Relaxed structures: I41/amd Mo2N(001) on R-3m Ba3V2O8(0001)

5 cells of Mo2N(001) on 3 of Ba3V2O8(0001), with [110] along [1-210]; the film is strained by −0.7% and −4.4% in the plane and +5.3% along its normal. The learned potential PET-MAD placed the film on the substrate, for up to three pairs of terminations. DFT then relaxed up to 6 Å on each side of the interface, with the rest of the substrate held and the rest of the film rigid, and the same atoms of each slab alone.

The interface (27 Ba, 60 Mo, 30 N, 72 O and 18 V atoms), relaxed in r2SCAN+rVV10:
207
Lattice="5.7508 0 0 -2.8754 14.9409 0 0 0 46.08" pbc="T T F"
Ba 2.881 4.979 6.62
Ba 0.006 9.959 6.62
Ba -2.87 14.939 6.62
O 2.853 0.064 7.068
O 4.268 2.442 7.078
O 1.503 2.477 7.082
O -0.022 5.044 7.068
O 1.392 7.423 7.078
O -1.373 7.457 7.082
O 2.853 10.025 7.068
O -1.483 12.403 7.078
O 1.503 12.437 7.082
V 2.876 1.658 7.669
V 0.001 6.638 7.669
V 2.876 11.618 7.669
O 2.874 4.974 9.086
O -0.001 9.954 9.086
O 2.874 14.935 9.086
Ba 0.001 3.327 9.159
Ba 2.877 8.307 9.159
Ba 0.001 13.287 9.159
O 2.877 1.642 9.381
O 0.001 6.622 9.381
O 2.877 11.602 9.381
V 0 0 10.796
V 2.875 4.98 10.796
V 0 9.961 10.796
O 0 1.615 11.363
O 1.476 4.173 11.363
O 4.274 4.173 11.363
O 2.875 6.596 11.363
O -1.399 9.153 11.363
O 1.399 9.153 11.363
O 0 11.576 11.363
O -1.476 14.133 11.363
O 1.476 14.133 11.363
Ba 2.875 1.66 11.938
Ba 0 6.64 11.938
Ba 2.875 11.621 11.938
Ba 0 3.32 13.569
Ba 2.875 8.3 13.569
Ba 0 13.281 13.569
O 1.399 0.808 14.143
O 4.352 0.808 14.143
O 2.875 3.365 14.143
O 1.476 5.788 14.143
O 4.274 5.788 14.143
O 0 8.345 14.143
O -1.399 10.768 14.143
O 1.399 10.768 14.143
O 2.875 13.325 14.143
V 0 0 14.726
V 2.875 4.98 14.726
V 0 9.961 14.726
O 0 3.32 16.171
O 2.875 8.3 16.171
O 0 13.281 16.171
Ba 2.875 1.66 16.301
Ba 0 6.64 16.301
Ba 2.875 11.621 16.301
O 0 0 16.43
O 2.875 4.98 16.43
O 0 9.961 16.43
V 0 3.32 17.875
V 2.875 8.3 17.875
V 0 13.281 17.875
O 1.399 2.512 18.458
O 4.352 2.512 18.458
O 0 4.936 18.458
O 1.476 7.493 18.458
O 4.275 7.493 18.458
O 2.875 9.916 18.458
O -1.399 12.473 18.458
O 1.399 12.473 18.458
O 0 14.896 18.458
Ba 0 0 19.033
Ba 2.875 4.98 19.033
Ba 0 9.961 19.033
Ba 2.875 1.66 20.664
Ba 0 6.64 20.664
Ba 2.875 11.621 20.664
O 0 1.705 21.238
O 1.399 4.128 21.238
O 4.352 4.128 21.238
O 2.875 6.685 21.238
O -1.476 9.108 21.238
O 1.476 9.108 21.238
O 0 11.665 21.238
O -1.399 14.089 21.238
O 1.399 14.089 21.238
V 0.001 3.309 21.8
V 2.874 8.285 21.822
V 0 13.283 21.813
O 2.901 1.679 23.174
Ba 0.012 0.29 23.439
Ba 2.899 5.14 23.419
O 0.003 3.155 23.473
O 2.875 8.02 23.499
O -0.005 13.088 23.505
Ba -0.024 10.188 23.557
O -0.034 5.931 24.198
O 2.867 10.774 24.396
V 2.901 1.893 24.876
O 2.873 13.463 25.269
O 2.882 3.533 25.353
O 1.521 1.125 25.502
O 4.28 1.135 25.509
O -0.041 8.418 25.493
V -0.052 6.702 25.73
V 2.878 11.857 25.762
Ba 0.059 3.41 26.01
Ba 2.806 8.468 26.047
Ba 0.011 13.75 26.063
O 1.325 6.189 26.649
O 4.311 6.204 26.614
O -1.494 11.621 26.756
O 1.504 11.601 26.771
N 2.839 1.527 28.641
N -0.043 4.469 28.674
N 2.846 7.553 28.719
N 2.848 13.528 28.662
N -0.016 10.482 28.788
Mo 1.378 6.039 28.852
Mo 4.293 6.037 28.896
Mo 1.434 11.966 28.91
Mo 1.394 0.098 29.008
Mo 4.248 2.974 29.025
Mo -1.464 11.98 28.958
Mo 4.299 0.068 29.069
Mo 1.432 3.016 29.087
Mo -1.433 9.021 29.053
Mo 1.4 9.02 29.111
Mo 2.849 4.565 30.68
Mo -0.019 7.489 30.698
Mo 2.859 10.524 30.724
Mo -0.023 13.477 30.692
Mo -0.035 1.541 30.756
Mo -0.029 4.557 30.823
Mo 2.846 13.455 30.836
Mo 2.844 1.538 30.926
Mo 2.862 7.486 30.858
Mo -0.037 10.519 30.928
N 1.408 0.025 31.041
N 1.414 6.017 31.039
N 4.286 3.059 31.054
N -1.473 8.993 31.082
N 1.406 12.002 31.069
N -0.026 1.54 32.902
N 2.853 4.529 32.863
N -0.026 7.506 32.873
N 2.852 10.499 32.888
N -0.028 13.491 32.866
Mo 4.27 0.047 33.062
Mo 1.422 3.038 33.058
Mo 4.286 6.017 33.061
Mo 1.401 9.008 33.059
Mo -1.468 12.008 33.059
Mo 1.405 0.031 33.206
Mo 4.282 3.034 33.21
Mo 1.41 6.011 33.183
Mo -1.468 8.999 33.213
Mo 1.406 11.993 33.191
Mo 2.846 1.535 34.938
Mo -0.03 4.523 34.938
Mo 2.846 7.511 34.938
Mo -0.03 10.499 34.938
Mo 2.846 13.488 34.938
Mo -0.022 1.524 35.01
Mo 2.853 4.513 35.01
Mo -0.022 7.501 35.01
Mo 2.853 10.489 35.01
Mo -0.022 13.477 35.01
N 4.28 0.037 35.201
N 1.405 3.025 35.201
N 4.28 6.013 35.201
N 1.405 9.002 35.201
N -1.47 11.99 35.201
N 2.837 1.53 37.06
N -0.039 4.518 37.06
N 2.837 7.506 37.06
N -0.039 10.494 37.06
N 2.837 13.482 37.06
Mo 1.387 0.052 37.205
Mo 4.263 3.041 37.205
Mo 1.387 6.029 37.205
Mo -1.488 9.017 37.205
Mo 1.387 12.005 37.205
Mo 4.288 0.038 37.334
Mo 1.413 3.026 37.334
Mo 4.288 6.014 37.334
Mo 1.413 9.003 37.334
Mo -1.462 11.991 37.334
Mo 2.902 1.489 39.091
Mo -0.038 1.557 39.082
Mo 0.027 4.477 39.091
Mo 2.838 4.545 39.082
Mo -0.038 7.533 39.082
Mo 2.902 7.466 39.091
Mo 0.027 10.454 39.091
Mo 2.838 10.521 39.082
Mo 2.902 13.442 39.091
Mo -0.038 13.509 39.082
N 1.385 0.069 39.433
N 4.261 3.058 39.433
N 1.385 6.046 39.433
N -1.49 9.034 39.433
N 1.385 12.022 39.433

The strained slab of I41/amd Mo2N(001) alone (60 Mo and 30 N atoms), relaxed in r2SCAN+rVV10:
90
Lattice="5.7508 0 0 -2.8754 14.9409 0 0 0 24" pbc="T T F"
N 2.853 1.548 6.596
N -0.022 4.537 6.596
N 2.853 7.525 6.596
N -0.022 10.513 6.596
N 2.853 13.501 6.596
Mo 1.41 0.06 6.933
Mo 4.285 3.048 6.933
Mo 1.41 6.037 6.934
Mo -1.466 9.025 6.934
Mo 1.41 12.013 6.933
Mo 4.289 0.053 6.995
Mo 1.414 3.041 6.995
Mo 4.289 6.029 6.995
Mo 1.414 9.017 6.995
Mo -1.462 12.006 6.995
Mo -0.022 1.551 8.664
Mo 2.853 4.539 8.664
Mo -0.022 7.527 8.664
Mo 2.853 10.515 8.664
Mo -0.022 13.503 8.664
Mo 2.853 1.544 8.816
Mo -0.022 4.532 8.817
Mo 2.853 7.521 8.817
Mo -0.022 10.509 8.817
Mo 2.853 13.497 8.816
N 1.412 0.053 8.984
N 4.287 3.041 8.984
N 1.412 6.029 8.984
N -1.464 9.018 8.984
N 1.412 12.006 8.984
N -0.022 1.546 10.828
N 2.853 4.534 10.828
N -0.023 7.522 10.828
N 2.853 10.51 10.828
N -0.022 13.498 10.828
Mo 4.285 0.057 11.009
Mo 1.409 3.046 11.009
Mo 4.285 6.034 11.009
Mo 1.409 9.022 11.009
Mo -1.466 12.01 11.009
Mo 1.412 0.049 11.148
Mo 4.287 3.038 11.148
Mo 1.412 6.026 11.148
Mo -1.464 9.014 11.148
Mo 1.411 12.002 11.148
Mo 2.85 1.546 12.887
Mo -0.025 4.535 12.887
Mo 2.85 7.523 12.887
Mo -0.025 10.511 12.887
Mo 2.85 13.499 12.887
Mo -0.018 1.536 12.958
Mo 2.858 4.524 12.958
Mo -0.018 7.512 12.958
Mo 2.858 10.501 12.958
Mo -0.018 13.489 12.958
N 4.285 0.049 13.149
N 1.41 3.037 13.149
N 4.285 6.025 13.149
N 1.409 9.013 13.149
N -1.466 12.002 13.149
N 2.841 1.541 15.008
N -0.034 4.529 15.008
N 2.841 7.518 15.008
N -0.034 10.506 15.008
N 2.841 13.494 15.008
Mo 1.392 0.064 15.153
Mo 4.267 3.052 15.153
Mo 1.392 6.04 15.153
Mo -1.484 9.029 15.153
Mo 1.392 12.017 15.153
Mo 4.293 0.05 15.282
Mo 1.417 3.038 15.282
Mo 4.293 6.026 15.282
Mo 1.417 9.014 15.282
Mo -1.458 12.002 15.282
Mo 2.907 1.501 17.039
Mo -0.033 1.568 17.031
Mo 0.031 4.489 17.039
Mo 2.842 4.556 17.031
Mo -0.033 7.545 17.031
Mo 2.907 7.477 17.039
Mo 0.031 10.465 17.039
Mo 2.842 10.533 17.031
Mo -0.033 13.521 17.031
Mo 2.907 13.454 17.039
N 1.39 0.081 17.381
N 4.265 3.069 17.381
N 1.39 6.057 17.381
N -1.486 9.046 17.381
N 1.39 12.034 17.381
